Relaxed structures from a DFT study of interstitial F at the coincidence interface of NiAl(110) with Ru(0001)

They can include metastable forms and reference structures, such as a clean host or a free molecule. Learned potentials proposed many of the starting structures, and made any amorphous part.

A slab (Al56FNi56Ru60), relaxed in r2SCAN with the first 31 atoms held:
173
Lattice="0 8.0993 0 -11.4542 -4.0497 0 0 0 33.82" pbc="T T F"
Ru -9.828 -2.691 12.832
Ru -7.493 -1.33 12.831
Ru -9.79 0.003 12.825
Ru -7.493 1.337 12.831
Ru -2.93 1.274 12.824
Ru -9.828 2.698 12.832
Ru -0.677 2.729 12.812
Ru -5.188 2.769 12.822
Ru -7.566 4.053 12.847
Ru -5.188 5.337 12.822
Ru -0.677 5.376 12.812
Ru -2.93 6.832 12.824
Ru -5.289 0.003 12.898
Ru -0.582 0.003 12.871
Ru -2.924 4.053 12.949
Al -11.429 -2.158 15.034
Al -8.602 -2.04 15.035
Al -5.777 -1.868 15.041
Al -5.777 1.874 15.041
Al -8.602 2.047 15.035
Al -11.429 2.165 15.034
Al -2.874 2.255 15.046
Al -2.874 5.851 15.046
Ni -7.287 0.003 15.085
Ni -4.118 0.003 15.106
Ni -1.669 0.003 15.1
Ni -9.928 4.053 15.083
Ni -4.55 4.053 15.07
Ni -1.196 4.053 15.053
Ni -7.091 4.053 15.24
Ni -10.062 0.003 15.262
Ru -8.252 -2.699 6.513
Ru -5.961 -1.35 6.513
Ru -10.545 -1.343 6.512
Ru -8.248 0.007 6.511
Ru -3.679 0.006 6.515
Ru -10.544 1.35 6.512
Ru -5.961 1.357 6.514
Ru -1.382 1.356 6.515
Ru -8.253 2.706 6.512
Ru -3.671 2.698 6.514
Ru -10.537 4.055 6.505
Ru -5.963 4.056 6.519
Ru -1.384 4.055 6.509
Ru -3.672 5.41 6.515
Ru -1.383 6.751 6.515
Ru -9.795 -2.693 8.586
Ru -7.506 -1.347 8.592
Ru -9.793 0.003 8.574
Ru -5.219 0.003 8.579
Ru -0.631 0.003 8.587
Ru -7.506 1.354 8.593
Ru -2.922 1.354 8.586
Ru -9.795 2.699 8.586
Ru -5.214 2.706 8.591
Ru -0.631 2.7 8.581
Ru -7.505 4.053 8.574
Ru -2.928 4.053 8.588
Ru -5.214 5.4 8.594
Ru -0.631 5.406 8.581
Ru -2.923 6.753 8.584
Ru -8.268 -2.7 10.733
Ru -10.56 -1.337 10.741
Ru -5.967 -1.349 10.73
Ru -8.264 0.003 10.732
Ru -3.708 0.003 10.7
Ru -10.56 1.343 10.741
Ru -1.39 1.345 10.745
Ru -5.967 1.355 10.729
Ru -8.268 2.707 10.734
Ru -3.672 2.702 10.743
Ru -10.546 4.053 10.699
Ru -5.995 4.053 10.741
Ru -1.402 4.053 10.68
Ru -3.672 5.404 10.742
Ru -1.39 6.76 10.745
Ni -10.042 -2.045 17.092
Ni -7.16 -2.002 17.091
Al -8.6 0.003 17.135
Al -5.716 0.004 17.073
Al -0.038 0.003 17.058
Ni -7.16 2.008 17.099
Ni -4.301 2.037 17.069
Ni -1.45 2.038 17.066
Ni -10.04 2.052 17.096
Al -8.59 4.053 17.119
Al -2.875 4.052 17.075
Ni -4.3 6.068 17.062
Ni -1.449 6.068 17.062
Al -2.88 0.004 17.158
Al -5.722 4.051 17.17
Al -0.026 4.053 17.157
Al -8.601 -2.023 19.124
Al -5.73 -2.02 19.122
Ni -10.036 0.003 19.139
Ni -7.154 0.002 19.114
Ni -4.314 0.003 19.134
Ni -1.439 0.003 19.125
Al -8.597 2.028 19.135
Al -5.731 2.025 19.136
Al -2.878 2.028 19.129
Al -0.02 2.024 19.124
Ni -10.043 4.053 19.102
Ni -7.167 4.053 19.144
Ni -4.291 4.052 19.138
Ni -1.459 4.053 19.134
Al -2.875 6.077 19.118
Al -0.016 6.081 19.124
Ni -10.032 -2.02 21.146
Ni -7.166 -2.026 21.142
Al -0.008 0.002 21.148
Ni -4.307 6.077 21.146
Ni -1.445 6.078 21.149
Al -8.593 0.004 21.153
Al -5.739 0.004 21.158
Al -2.877 0.004 21.153
Ni -10.03 2.024 21.156
Ni -7.165 2.03 21.18
Ni -4.309 2.026 21.182
Ni -1.448 2.025 21.16
Al -8.605 4.05 21.151
Al -5.735 4.051 21.16
Al -2.876 4.05 21.163
Al -0.014 4.052 21.153
Al -8.603 -2.023 23.157
Al -5.738 -2.023 23.167
Ni -10.031 0.005 23.185
Ni -7.163 0.003 23.197
Ni -4.313 0.003 23.196
Ni -1.443 0.005 23.182
Al -8.589 2.026 23.192
Al -5.738 2.026 23.213
Al -2.886 2.026 23.195
Al -0.007 2.026 23.166
Ni -10.031 4.048 23.183
Ni -7.165 4.05 23.197
Ni -1.443 4.047 23.188
Ni -4.312 4.05 23.2
Al -2.872 6.077 23.161
Al -0.013 6.076 23.166
Ni -10.03 -2.023 25.176
Ni -7.184 -2.025 25.154
Al -8.609 0.005 25.193
Al -5.738 -0.009 25.23
Al -2.866 0.005 25.192
Al -0.01 0.001 25.198
Ni -10.043 2.025 25.175
Ni -1.431 2.027 25.176
Al -8.61 4.047 25.193
Al -2.866 4.048 25.196
Al -5.738 4.062 25.229
Al -0.01 4.051 25.2
Ni -4.292 6.076 25.155
Ni -1.444 6.076 25.177
Ni -7.145 2.027 25.269
Ni -4.331 2.026 25.267
Ni -10.037 -0.003 27.113
Ni -7.218 -0.012 27.096
Ni -4.258 -0.012 27.094
Ni -1.437 -0.002 27.111
Ni -10.039 4.054 27.111
Ni -7.215 4.064 27.095
Ni -4.261 4.064 27.096
Ni -1.436 4.055 27.113
Al -8.608 -2.024 27.311
Al -5.738 -2.023 27.279
Al -8.639 2.026 27.302
Al -2.837 2.026 27.301
Al -0.007 2.026 27.302
Al -2.867 6.076 27.311
Al -0.013 6.076 27.302
Al -5.738 2.026 27.554
F -5.742 2.022 29.235

A slab (Al56FNi56Ru60), relaxed in r2SCAN with the first 31 atoms held:
173
Lattice="0 8.0993 0 -11.4542 -4.0497 0 0 0 33.82" pbc="T T F"
Ru -9.828 -2.691 12.832
Ru -7.493 -1.33 12.831
Ru -9.79 0.003 12.825
Ru -7.493 1.337 12.831
Ru -2.93 1.274 12.824
Ru -9.828 2.698 12.832
Ru -0.677 2.729 12.812
Ru -5.188 2.769 12.822
Ru -7.566 4.053 12.847
Ru -5.188 5.337 12.822
Ru -0.677 5.376 12.812
Ru -2.93 6.832 12.824
Ru -5.289 0.003 12.898
Ru -0.582 0.003 12.871
Ru -2.924 4.053 12.949
Al -11.429 -2.158 15.034
Al -8.602 -2.04 15.035
Al -5.777 -1.868 15.041
Al -5.777 1.874 15.041
Al -8.602 2.047 15.035
Al -11.429 2.165 15.034
Al -2.874 2.255 15.046
Al -2.874 5.851 15.046
Ni -7.287 0.003 15.085
Ni -4.118 0.003 15.106
Ni -1.669 0.003 15.1
Ni -9.928 4.053 15.083
Ni -4.55 4.053 15.07
Ni -1.196 4.053 15.053
Ni -7.091 4.053 15.24
Ni -10.062 0.003 15.262
F -10.594 4.087 4.532
Ru -8.232 -2.68 6.522
Ru -5.958 -1.352 6.514
Ru -10.54 -1.318 6.516
Ru -8.241 0.007 6.517
Ru -3.68 0.006 6.518
Ru -10.541 1.327 6.517
Ru -5.959 1.358 6.514
Ru -1.408 1.364 6.526
Ru -8.232 2.688 6.522
Ru -3.677 2.701 6.513
Ru -10.542 4.056 6.472
Ru -5.964 4.055 6.517
Ru -1.391 4.055 6.506
Ru -3.676 5.405 6.514
Ru -1.408 6.742 6.526
Ru -9.796 -2.693 8.582
Ru -7.505 -1.35 8.588
Ru -9.799 0.003 8.56
Ru -5.218 0.003 8.583
Ru -0.627 0.003 8.582
Ru -7.504 1.358 8.589
Ru -2.922 1.356 8.578
Ru -9.796 2.699 8.582
Ru -5.215 2.707 8.594
Ru -0.632 2.705 8.587
Ru -7.504 4.053 8.579
Ru -2.926 4.053 8.59
Ru -5.215 5.399 8.597
Ru -0.633 5.402 8.586
Ru -2.922 6.75 8.577
Ru -8.27 -2.7 10.73
Ru -10.557 -1.339 10.742
Ru -5.969 -1.347 10.732
Ru -8.265 0.003 10.734
Ru -3.706 0.004 10.7
Ru -10.558 1.345 10.742
Ru -1.389 1.343 10.742
Ru -5.968 1.354 10.731
Ru -8.27 2.707 10.732
Ru -3.672 2.7 10.745
Ru -10.545 4.053 10.694
Ru -5.996 4.053 10.744
Ru -1.402 4.053 10.687
Ru -3.672 5.405 10.744
Ru -1.388 6.762 10.742
Ni -10.041 -2.045 17.094
Ni -7.16 -2.002 17.096
Al -8.601 0.003 17.135
Al -5.716 0.003 17.073
Al -0.038 0.003 17.057
Ni -7.16 2.008 17.095
Ni -4.301 2.038 17.066
Ni -1.449 2.038 17.063
Ni -10.041 2.051 17.094
Al -8.59 4.053 17.118
Al -2.874 4.053 17.075
Ni -4.3 6.068 17.065
Ni -1.449 6.068 17.063
Al -2.88 0.003 17.159
Al -5.722 4.053 17.171
Al -0.025 4.053 17.157
Al -8.601 -2.022 19.129
Al -5.73 -2.019 19.128
Ni -10.037 0.003 19.141
Ni -7.156 0.003 19.114
Ni -4.311 0.003 19.135
Ni -1.437 0.004 19.126
Al -8.601 2.029 19.129
Al -5.73 2.026 19.128
Al -2.874 2.029 19.123
Al -0.018 2.025 19.123
Ni -10.044 4.053 19.103
Ni -7.169 4.053 19.145
Ni -4.289 4.053 19.139
Ni -1.457 4.053 19.136
Al -2.874 6.077 19.122
Al -0.018 6.082 19.123
Ni -10.034 -2.018 21.153
Ni -7.17 -2.025 21.155
Al -8.597 0.004 21.153
Al -5.739 0.003 21.156
Al -2.873 0.003 21.153
Al -0.008 0.003 21.151
Ni -10.035 2.025 21.153
Ni -7.169 2.032 21.155
Ni -4.303 2.028 21.159
Ni -1.442 2.026 21.157
Al -8.609 4.053 21.152
Al -5.734 4.053 21.159
Al -2.872 4.053 21.164
Al -0.014 4.053 21.157
Ni -4.303 6.079 21.16
Ni -1.442 6.08 21.156
Al -8.602 -2.021 23.172
Al -5.738 -2.022 23.175
Ni -10.033 0.003 23.195
Ni -7.17 0.003 23.192
Ni -4.306 0.003 23.192
Ni -1.44 0.003 23.19
Al -8.602 2.028 23.173
Al -5.738 2.028 23.174
Al -2.873 2.027 23.176
Al -0.01 2.028 23.174
Ni -10.033 4.053 23.191
Ni -7.172 4.053 23.193
Ni -4.304 4.053 23.195
Ni -1.441 4.053 23.197
Al -2.873 6.078 23.176
Al -0.01 6.078 23.174
Ni -10.032 -2.021 25.184
Ni -7.17 -2.022 25.183
Al -8.601 0.003 25.211
Al -5.738 0.003 25.212
Al -2.873 0.003 25.21
Al -0.01 0.003 25.211
Ni -10.033 2.027 25.184
Ni -7.17 2.029 25.184
Ni -4.306 2.028 25.184
Ni -1.441 2.028 25.186
Al -8.602 4.053 25.211
Al -5.738 4.053 25.211
Al -2.874 4.053 25.215
Al -0.009 4.053 25.213
Ni -4.306 6.078 25.185
Ni -1.441 6.078 25.184
Ni -10.032 0.003 27.125
Ni -7.171 0.003 27.123
Ni -4.304 0.003 27.123
Ni -1.443 0.004 27.124
Ni -10.032 4.053 27.123
Ni -7.168 4.053 27.124
Ni -4.308 4.053 27.125
Ni -1.44 4.053 27.126
Al -8.601 -2.022 27.306
Al -5.738 -2.021 27.306
Al -8.601 2.029 27.306
Al -5.738 2.027 27.306
Al -2.874 2.029 27.306
Al -0.009 2.028 27.306
Al -2.873 6.078 27.306
Al -0.01 6.078 27.306

A slab (Al56FNi56Ru60), relaxed in r2SCAN with the first 31 atoms held:
173
Lattice="0 8.0993 0 -11.4542 -4.0497 0 0 0 33.82" pbc="T T F"
Ru -9.828 -2.691 12.832
Ru -7.493 -1.33 12.831
Ru -9.79 0.003 12.825
Ru -7.493 1.337 12.831
Ru -2.93 1.274 12.824
Ru -9.828 2.698 12.832
Ru -0.677 2.729 12.812
Ru -5.188 2.769 12.822
Ru -7.566 4.053 12.847
Ru -5.188 5.337 12.822
Ru -0.677 5.376 12.812
Ru -2.93 6.832 12.824
Ru -5.289 0.003 12.898
Ru -0.582 0.003 12.871
Ru -2.924 4.053 12.949
Al -11.429 -2.158 15.034
Al -8.602 -2.04 15.035
Al -5.777 -1.868 15.041
Al -5.777 1.874 15.041
Al -8.602 2.047 15.035
Al -11.429 2.165 15.034
Al -2.874 2.255 15.046
Al -2.874 5.851 15.046
Ni -7.287 0.003 15.085
Ni -4.118 0.003 15.106
Ni -1.669 0.003 15.1
Ni -9.928 4.053 15.083
Ni -4.55 4.053 15.07
Ni -1.196 4.053 15.053
Ni -7.091 4.053 15.24
Ni -10.062 0.003 15.262
F -4.451 4.05 4.866
Ru -8.254 -2.694 6.516
Ru -10.539 -1.348 6.511
Ru -5.977 -1.324 6.521
Ru -8.254 0.005 6.513
Ru -3.681 0.006 6.515
Ru -5.978 1.33 6.522
Ru -10.539 1.355 6.512
Ru -1.372 1.353 6.516
Ru -8.253 2.7 6.514
Ru -3.675 2.7 6.507
Ru -10.542 4.056 6.505
Ru -5.953 4.056 6.512
Ru -1.355 4.055 6.514
Ru -3.673 5.406 6.507
Ru -1.372 6.752 6.516
Ru -9.791 -2.692 8.586
Ru -7.505 -1.349 8.594
Ru -9.794 0.003 8.579
Ru -5.218 0.003 8.579
Ru -0.631 0.003 8.582
Ru -2.92 1.349 8.568
Ru -7.505 1.355 8.595
Ru -9.791 2.698 8.585
Ru -5.214 2.701 8.599
Ru -0.631 2.701 8.579
Ru -7.507 4.053 8.562
Ru -2.922 4.053 8.592
Ru -5.214 5.406 8.601
Ru -0.631 5.406 8.579
Ru -2.92 6.758 8.567
Ru -8.266 -2.702 10.737
Ru -10.56 -1.339 10.743
Ru -5.966 -1.349 10.732
Ru -8.264 0.003 10.736
Ru -3.706 0.003 10.704
Ru -10.561 1.345 10.743
Ru -1.391 1.345 10.747
Ru -5.965 1.356 10.731
Ru -8.266 2.708 10.737
Ru -3.667 2.699 10.739
Ru -10.545 4.053 10.699
Ru -5.998 4.053 10.735
Ru -1.4 4.053 10.679
Ru -3.667 5.407 10.737
Ru -1.391 6.76 10.747
Ni -10.042 -2.045 17.093
Ni -7.161 -2.001 17.096
Al -8.601 0.003 17.136
Al -5.716 0.004 17.073
Al -0.039 0.004 17.057
Ni -7.16 2.009 17.096
Ni -4.301 2.038 17.065
Ni -1.448 2.039 17.063
Ni -10.041 2.052 17.093
Al -8.59 4.054 17.119
Al -2.874 4.053 17.075
Ni -4.3 6.069 17.065
Ni -1.449 6.068 17.064
Al -2.88 0.004 17.159
Al -5.722 4.054 17.171
Al -0.026 4.054 17.158
Al -8.602 -2.021 19.129
Al -5.73 -2.018 19.128
Ni -10.038 0.005 19.141
Ni -7.156 0.004 19.114
Ni -4.312 0.005 19.136
Ni -1.437 0.005 19.127
Al -8.602 2.03 19.129
Al -5.73 2.027 19.128
Al -2.874 2.03 19.122
Al -0.018 2.026 19.124
Ni -10.045 4.054 19.103
Ni -7.17 4.054 19.144
Ni -4.289 4.054 19.139
Ni -1.457 4.055 19.137
Al -2.874 6.078 19.123
Al -0.018 6.083 19.124
Ni -10.034 -2.017 21.153
Ni -7.17 -2.023 21.155
Al -8.597 0.005 21.154
Al -5.74 0.005 21.157
Al -2.873 0.005 21.154
Al -0.008 0.005 21.152
Ni -10.035 2.027 21.154
Ni -7.169 2.033 21.156
Ni -4.304 2.029 21.158
Ni -1.442 2.028 21.157
Al -8.609 4.054 21.152
Al -5.735 4.055 21.159
Al -2.873 4.055 21.164
Al -0.014 4.055 21.158
Ni -4.304 6.08 21.16
Ni -1.442 6.081 21.156
Al -8.602 -2.019 23.173
Al -5.738 -2.02 23.175
Ni -10.033 0.005 23.195
Ni -7.17 0.005 23.192
Ni -4.307 0.005 23.192
Ni -1.44 0.005 23.191
Al -8.602 2.03 23.173
Al -5.738 2.03 23.175
Al -2.873 2.03 23.177
Al -0.01 2.03 23.174
Ni -10.033 4.055 23.191
Ni -7.172 4.055 23.194
Ni -4.305 4.055 23.196
Ni -1.441 4.055 23.197
Al -2.873 6.08 23.177
Al -0.01 6.08 23.174
Ni -10.033 -2.018 25.184
Ni -7.17 -2.02 25.184
Al -8.601 0.006 25.212
Al -5.738 0.006 25.212
Al -2.873 0.006 25.21
Al -0.01 0.006 25.212
Ni -10.033 2.03 25.185
Ni -7.17 2.031 25.185
Ni -4.306 2.031 25.184
Ni -1.442 2.031 25.186
Al -8.602 4.055 25.212
Al -5.738 4.055 25.212
Al -2.874 4.055 25.216
Al -0.01 4.055 25.214
Ni -4.306 6.08 25.186
Ni -1.442 6.08 25.185
Ni -10.032 0.006 27.126
Ni -7.171 0.006 27.124
Ni -4.304 0.006 27.124
Ni -1.443 0.006 27.124
Ni -10.032 4.056 27.124
Ni -7.169 4.056 27.125
Ni -4.309 4.056 27.126
Ni -1.44 4.056 27.126
Al -8.601 -2.019 27.307
Al -5.738 -2.018 27.306
Al -8.601 2.031 27.307
Al -5.738 2.03 27.307
Al -2.874 2.031 27.306
Al -0.01 2.03 27.307
Al -2.874 6.08 27.306
Al -0.01 6.081 27.307

A slab (Al56FNi56Ru60), relaxed in r2SCAN with the first 31 atoms held:
173
Lattice="0 8.0993 0 -11.4542 -4.0497 0 0 0 33.82" pbc="T T F"
Ru -9.828 -2.691 12.832
Ru -7.493 -1.33 12.831
Ru -9.79 0.003 12.825
Ru -7.493 1.337 12.831
Ru -2.93 1.274 12.824
Ru -9.828 2.698 12.832
Ru -0.677 2.729 12.812
Ru -5.188 2.769 12.822
Ru -7.566 4.053 12.847
Ru -5.188 5.337 12.822
Ru -0.677 5.376 12.812
Ru -2.93 6.832 12.824
Ru -5.289 0.003 12.898
Ru -0.582 0.003 12.871
Ru -2.924 4.053 12.949
Al -11.429 -2.158 15.034
Al -8.602 -2.04 15.035
Al -5.777 -1.868 15.041
Al -5.777 1.874 15.041
Al -8.602 2.047 15.035
Al -11.429 2.165 15.034
Al -2.874 2.255 15.046
Al -2.874 5.851 15.046
Ni -7.287 0.003 15.085
Ni -4.118 0.003 15.106
Ni -1.669 0.003 15.1
Ni -9.928 4.053 15.083
Ni -4.55 4.053 15.07
Ni -1.196 4.053 15.053
Ni -7.091 4.053 15.24
Ni -10.062 0.003 15.262
F -9.76 2.701 4.873
Ru -8.233 -2.669 6.524
Ru -10.549 -1.345 6.515
Ru -5.95 -1.349 6.516
Ru -8.229 -0.025 6.523
Ru -3.68 0.012 6.514
Ru -10.548 1.347 6.497
Ru -5.961 1.357 6.518
Ru -1.385 1.358 6.519
Ru -8.246 2.704 6.493
Ru -3.665 2.696 6.514
Ru -10.546 4.06 6.484
Ru -5.961 4.057 6.521
Ru -1.389 4.051 6.51
Ru -3.674 5.402 6.514
Ru -1.415 6.752 6.525
Ru -9.799 -2.69 8.578
Ru -7.505 -1.347 8.589
Ru -9.798 0.002 8.566
Ru -5.218 0.005 8.582
Ru -0.628 0.009 8.577
Ru -7.502 1.36 8.585
Ru -2.921 1.353 8.586
Ru -9.796 2.699 8.613
Ru -5.21 2.706 8.593
Ru -0.633 2.701 8.585
Ru -7.501 4.048 8.566
Ru -2.927 4.052 8.588
Ru -5.214 5.398 8.596
Ru -0.628 5.4 8.57
Ru -2.923 6.751 8.581
Ru -8.267 -2.701 10.738
Ru -10.556 -1.337 10.737
Ru -5.97 -1.349 10.732
Ru -8.262 0.005 10.738
Ru -3.707 0.002 10.701
Ru -10.563 1.341 10.74
Ru -1.388 1.343 10.744
Ru -5.97 1.355 10.727
Ru -8.264 2.707 10.732
Ru -3.672 2.702 10.745
Ru -10.548 4.056 10.697
Ru -5.997 4.053 10.739
Ru -1.4 4.056 10.678
Ru -3.671 5.405 10.743
Ru -1.389 6.76 10.748
Ni -10.042 -2.047 17.094
Ni -7.16 -2.003 17.096
Al -8.601 0.002 17.135
Al -5.717 0.002 17.073
Al -0.039 0.002 17.057
Ni -7.16 2.007 17.096
Ni -4.301 2.037 17.066
Ni -1.45 2.037 17.064
Ni -10.041 2.051 17.093
Al -8.591 4.052 17.119
Al -2.874 4.052 17.075
Ni -4.301 6.067 17.066
Ni -1.45 6.067 17.063
Al -2.88 0.002 17.159
Al -5.722 4.052 17.171
Al -0.026 4.052 17.157
Al -8.602 -2.024 19.129
Al -5.731 -2.021 19.128
Ni -10.038 0.001 19.141
Ni -7.157 0.001 19.115
Ni -4.312 0.001 19.135
Ni -1.438 0.001 19.126
Al -8.602 2.026 19.129
Al -5.731 2.023 19.129
Al -2.874 2.027 19.123
Al -0.019 2.022 19.124
Ni -10.045 4.051 19.103
Ni -7.17 4.051 19.145
Ni -4.29 4.05 19.139
Ni -1.458 4.051 19.136
Al -2.875 6.075 19.123
Al -0.018 6.079 19.123
Ni -10.035 -2.022 21.153
Ni -7.171 -2.028 21.156
Al -8.598 0 21.153
Al -5.74 0 21.157
Al -2.874 0 21.154
Al -0.009 0 21.152
Ni -10.036 2.022 21.153
Ni -7.17 2.028 21.155
Ni -4.305 2.024 21.159
Ni -1.443 2.023 21.158
Al -8.61 4.05 21.152
Al -5.735 4.05 21.159
Al -2.873 4.05 21.164
Al -0.015 4.05 21.157
Ni -4.304 6.075 21.16
Ni -1.443 6.076 21.156
Al -8.603 -2.026 23.173
Al -5.739 -2.026 23.175
Ni -10.034 -0.001 23.195
Ni -7.171 -0.001 23.192
Ni -4.308 -0.001 23.192
Ni -1.441 -0.001 23.191
Al -8.603 2.023 23.173
Al -5.739 2.024 23.175
Al -2.874 2.023 23.177
Al -0.011 2.023 23.174
Ni -10.034 4.048 23.191
Ni -7.174 4.048 23.194
Ni -4.306 4.049 23.195
Ni -1.442 4.048 23.197
Al -2.874 6.074 23.176
Al -0.011 6.074 23.174
Ni -10.034 -2.026 25.184
Ni -7.172 -2.027 25.184
Al -8.602 -0.002 25.212
Al -5.739 -0.002 25.212
Al -2.875 -0.002 25.21
Al -0.011 -0.002 25.212
Ni -10.034 2.022 25.184
Ni -7.171 2.024 25.184
Ni -4.308 2.023 25.184
Ni -1.443 2.024 25.186
Al -8.603 4.048 25.212
Al -5.74 4.048 25.212
Al -2.875 4.048 25.216
Al -0.011 4.048 25.214
Ni -4.308 6.073 25.186
Ni -1.442 6.073 25.185
Ni -10.034 -0.002 27.126
Ni -7.173 -0.002 27.124
Ni -4.306 -0.002 27.124
Ni -1.445 -0.002 27.124
Ni -10.034 4.048 27.124
Ni -7.17 4.048 27.125
Ni -4.31 4.048 27.126
Ni -1.441 4.048 27.126
Al -8.602 -2.027 27.307
Al -5.74 -2.026 27.306
Al -8.602 2.023 27.307
Al -5.739 2.022 27.306
Al -2.876 2.023 27.306
Al -0.011 2.022 27.307
Al -2.875 6.072 27.306
Al -0.011 6.073 27.307
